Relaxed structures: CdAlAsSe

In CdAlAsSe, a fraction x of the Al atoms was replaced by Ga. Every composition used one cell of 12 atoms with 3 of these sites, and the atoms and the lattice relaxed.

CdAlAsSe (R3m), relaxed in r2SCAN (VASP):
{"group": "R3m", "cell": {"a": 4.12, "c": 20.736}, "sites": [["Al", "3a", 0, 0, 0.4941], ["As", "3a", 0, 0, 0.126], ["Cd", "3a", 0, 0, 0.0005], ["Se", "3a", 0, 0, 0.6108]]}

CdAlAsSe (R3m), relaxed in PBEsol (VASP):
{"group": "R3m", "cell": {"a": 4.116, "c": 20.593}, "sites": [["Al", "3a", 0, 0, 0.494], ["As", "3a", 0, 0, 0.1256], ["Cd", "3a", 0, 0, 0], ["Se", "3a", 0, 0, 0.6118]]}

CdAlAsSe (R3m), relaxed in OFR2 (VASP):
{"group": "R3m", "cell": {"a": 4.103, "c": 20.624}, "sites": [["Al", "3a", 0, 0, 0.506], ["As", "3a", 0, 0, 0.8742], ["Cd", "3a", 0, 0, 0.9997], ["Se", "3a", 0, 0, 0.3887]]}

CdAlAsSe (started in R3m), relaxed in HSE12 (VASP):
{"group": "Cm", "cell": {"a": 7.127, "b": 4.115, "c": 7.294, "beta": 109.02}, "sites": [["Al", "2a", 0.0057, 0.5, 0.5174], ["As", "2a", 0.3739, 0.5, 0.622], ["Cd", "2a", 0.4999, 0.5, 0.9995], ["Se", "2a", 0.3891, 0, 0.1672]]}

Cd3Al2GaAs3Se3 (Cm), relaxed in PBEsol (VASP):
{"group": "Cm", "cell": {"a": 7.123, "b": 12.337, "c": 7.279, "beta": 109.03}, "sites": [["Al", "4b", 0.3281, 0.1666, 0.4843], ["As", "2a", 0.4582, 0, 0.3761], ["As", "4b", 0.459, 0.333, 0.3763], ["Cd", "2a", 0.3312, 0, 0.9997], ["Cd", "4b", 0.3343, 0.3338, 0.9999], ["Ga", "2a", 0.3258, 0.5, 0.4773], ["Se", "2a", 0.4446, 0.5, 0.835], ["Se", "4b", 0.4457, 0.1665, 0.8363]]}

Cd3Al2GaAs3Se3 (Cm), relaxed in OFR2 (VASP):
{"group": "Cm", "cell": {"a": 7.099, "b": 12.295, "c": 7.282, "beta": 108.96}, "sites": [["Al", "4b", 0.328, 0.1666, 0.4846], ["As", "2a", 0.4582, 0, 0.3766], ["As", "4b", 0.459, 0.3329, 0.3767], ["Cd", "2a", 0.3316, 0, 0.0009], ["Cd", "4b", 0.3349, 0.334, 0.0009], ["Ga", "2a", 0.3257, 0.5, 0.4769], ["Se", "2a", 0.4441, 0.5, 0.833], ["Se", "4b", 0.4453, 0.1665, 0.8349]]}

Cd3Al2GaAs3Se3 (Cm), relaxed in HSE12 (VASP):
{"group": "Cm", "cell": {"a": 7.125, "b": 12.34, "c": 7.308, "beta": 108.98}, "sites": [["Al", "4b", 0.3384, 0.1666, 0.5153], ["As", "2a", 0.2088, 0, 0.6228], ["As", "4b", 0.2069, 0.3326, 0.6226], ["Cd", "2a", 0.3351, 0, 0.9998], ["Cd", "4b", 0.3324, 0.3336, 0.9997], ["Ga", "2a", 0.3406, 0.5, 0.5219], ["Se", "2a", 0.2225, 0.5, 0.1661], ["Se", "4b", 0.2219, 0.1665, 0.1663]]}

Cd3Al2GaAs3Se3 (Cm), relaxed in HSE06 (VASP):
{"group": "Cm", "cell": {"a": 7.145, "b": 12.375, "c": 7.324, "beta": 108.98}, "sites": [["Al", "4b", 0.3384, 0.1666, 0.5152], ["As", "2a", 0.2089, 0, 0.6229], ["As", "4b", 0.2069, 0.3326, 0.6227], ["Cd", "2a", 0.3352, 0, 0.9999], ["Cd", "4b", 0.3324, 0.3336, 0.9997], ["Ga", "2a", 0.3406, 0.5, 0.522], ["Se", "2a", 0.2225, 0.5, 0.166], ["Se", "4b", 0.2218, 0.1665, 0.1661]]}

Cd3AlGa2As3Se3 (Cm), relaxed in PBEsol (VASP):
{"group": "Cm", "cell": {"a": 7.116, "b": 12.325, "c": 7.291, "beta": 108.98}, "sites": [["Al", "2a", 0.0044, 0.5, 0.513], ["As", "2a", 0.3741, 0.5, 0.6242], ["As", "4b", 0.3751, 0.1663, 0.6244], ["Cd", "2a", 0.4979, 0.5, 0.0001], ["Cd", "4b", 0.0012, 0.3327, 0.0003], ["Ga", "4b", 0.0068, 0.1668, 0.5205], ["Se", "2a", 0.387, 0, 0.1623], ["Se", "4b", 0.3882, 0.3332, 0.1641]]}

Cd3AlGa2As3Se3 (Cm), relaxed in HSE06 (VASP):
{"group": "Cm", "cell": {"a": 7.146, "b": 12.376, "c": 7.339, "beta": 108.95}, "sites": [["Al", "2a", 0.4958, 0, 0.4873], ["As", "2a", 0.127, 0, 0.3768], ["As", "4b", 0.1249, 0.3341, 0.3765], ["Cd", "2a", 0.0019, 0, 0.0001], ["Cd", "4b", 0.499, 0.1671, 0.9999], ["Ga", "4b", 0.4934, 0.3332, 0.48], ["Se", "2a", 0.1121, 0.5, 0.8351], ["Se", "4b", 0.1114, 0.1669, 0.8349]]}

CdGaAsSe (R3m), relaxed in OFR2 (VASP):
{"group": "R3m", "cell": {"a": 4.089, "c": 20.727}, "sites": [["As", "3a", 0, 0, 0.1253], ["Cd", "3a", 0, 0, 0.0003], ["Ga", "3a", 0, 0, 0.494], ["Se", "3a", 0, 0, 0.6119]]}

CdGaAsSe (started in R3m), relaxed in HSE12 (VASP):
{"group": "Cm", "cell": {"a": 7.126, "b": 4.114, "c": 7.335, "beta": 108.92}, "sites": [["As", "2a", 0.3746, 0.5, 0.6237], ["Cd", "2a", 0.0001, 0, 0.0002], ["Ga", "2a", 0.0059, 0.5, 0.5178], ["Se", "2a", 0.3881, 0, 0.1643]]}

CdGaAsSe (started in R3m), relaxed in HSE06 (VASP):
{"group": "Cm", "cell": {"a": 7.147, "b": 4.126, "c": 7.351, "beta": 108.93}, "sites": [["As", "2a", 0.1254, 0, 0.3761], ["Cd", "2a", 0.4998, 0.5, 0.9996], ["Ga", "2a", 0.4941, 0, 0.4822], ["Se", "2a", 0.112, 0.5, 0.8359]]}
